Relaxed structures: I4/mmm TiAl3(112) on I41/a CaWO4(001)

1 cell of TiAl3(112) on 1 of CaWO4(001), with [11-1] along [100]; the film is strained by +3.3% and −3.2% in the plane and −0.2% along its normal. The learned potential PET-MAD placed the film on the substrate, for up to three pairs of terminations. DFT then relaxed up to 6 Å on each side of the interface, with the rest of the substrate held and the rest of the film rigid, and the same atoms of each slab alone.

The interface (18 Al, 7 Ca, 28 O, 6 Ti and 7 W atoms), relaxed in r2SCAN+rVV10:
66
Lattice="5.2217 0 0 0 5.2217 0 0 0 46.08" pbc="T T F"
O 4.329 1.166 6.961
O 0.888 4.069 6.961
W 5.217 0.004 7.946
Ca 2.607 2.612 7.97
O 1.287 0.911 8.848
O 3.929 4.314 8.845
O 3.968 1.751 9.759
O 1.252 3.473 9.762
Ca 2.609 0.001 10.7
W 5.221 2.611 10.708
O 0.816 1.363 11.687
O 4.404 3.86 11.687
O 3.429 1.351 12.572
O 1.793 3.87 12.572
Ca 0 0 13.55
W 2.611 2.611 13.55
O 1.351 1.793 14.528
O 3.87 3.429 14.528
O 3.87 0.818 15.387
O 1.351 4.404 15.387
W 2.611 0 16.365
Ca 0 2.611 16.365
O 1.793 1.26 17.343
O 3.429 3.962 17.343
O 4.404 1.26 18.202
O 0.818 3.962 18.202
W 0 0 19.18
Ca 2.611 2.611 19.18
O 1.26 0.818 20.157
O 3.962 4.404 20.157
O 3.928 1.771 21.005
O 1.288 3.449 21.018
W 5.214 2.611 21.93
Ca 2.607 0.007 22.064
O 0.798 1.364 22.91
O 4.41 3.861 22.91
O 3.421 1.316 24.053
O 1.802 3.92 24.103
Ca 5.198 5.214 24.686
W 2.608 2.605 25.021
O 1.22 1.569 25.691
O 4.082 3.53 25.735
Al 4.006 3.106 27.514
Ti 1.539 1.735 27.599
Al 1.323 4.321 27.8
Al 4.134 0.551 27.912
Ti 2.998 4.388 29.939
Al 0.418 0.449 30.043
Al 2.943 1.782 30.02
Al 0.324 3.04 29.953
Al 1.867 0.476 32.265
Ti 4.475 1.782 32.266
Al 1.868 3.096 32.266
Al 4.477 4.39 32.263
Al 3.356 0.485 34.543
Al 0.743 1.779 34.54
Al 3.355 3.087 34.542
Ti 0.741 4.393 34.543
Al 4.839 0.473 36.813
Al 4.84 3.097 36.814
Al 2.189 4.394 36.777
Ti 2.241 1.783 36.864
Ti 3.648 4.397 39.007
Al 1.107 0.447 39.089
Al 3.901 1.786 39.12
Al 1.117 3.116 39.088

The strained slab of I4/mmm TiAl3(112) alone (18 Al and 6 Ti atoms), relaxed in r2SCAN+rVV10:
24
Lattice="5.2217 0 0 0 5.2217 0 0 0 25.6" pbc="T T F"
Al 1.306 4.405 6.991
Al 4.089 0.526 7.087
Al 4.089 3.062 7.087
Ti 1.53 1.794 7.215
Ti 2.935 4.405 9.31
Al 0.35 0.496 9.385
Al 2.993 1.794 9.42
Al 0.351 3.09 9.386
Al 1.823 0.486 11.661
Ti 4.431 1.792 11.662
Al 1.823 3.106 11.662
Al 4.432 4.4 11.659
Al 3.311 0.495 13.94
Al 0.698 1.79 13.937
Al 3.311 3.097 13.939
Ti 0.697 4.403 13.94
Al 4.795 0.483 16.209
Al 4.795 3.107 16.21
Al 2.145 4.404 16.174
Ti 2.196 1.793 16.26
Ti 3.604 4.407 18.404
Al 1.063 0.457 18.485
Al 3.856 1.796 18.517
Al 1.073 3.126 18.485
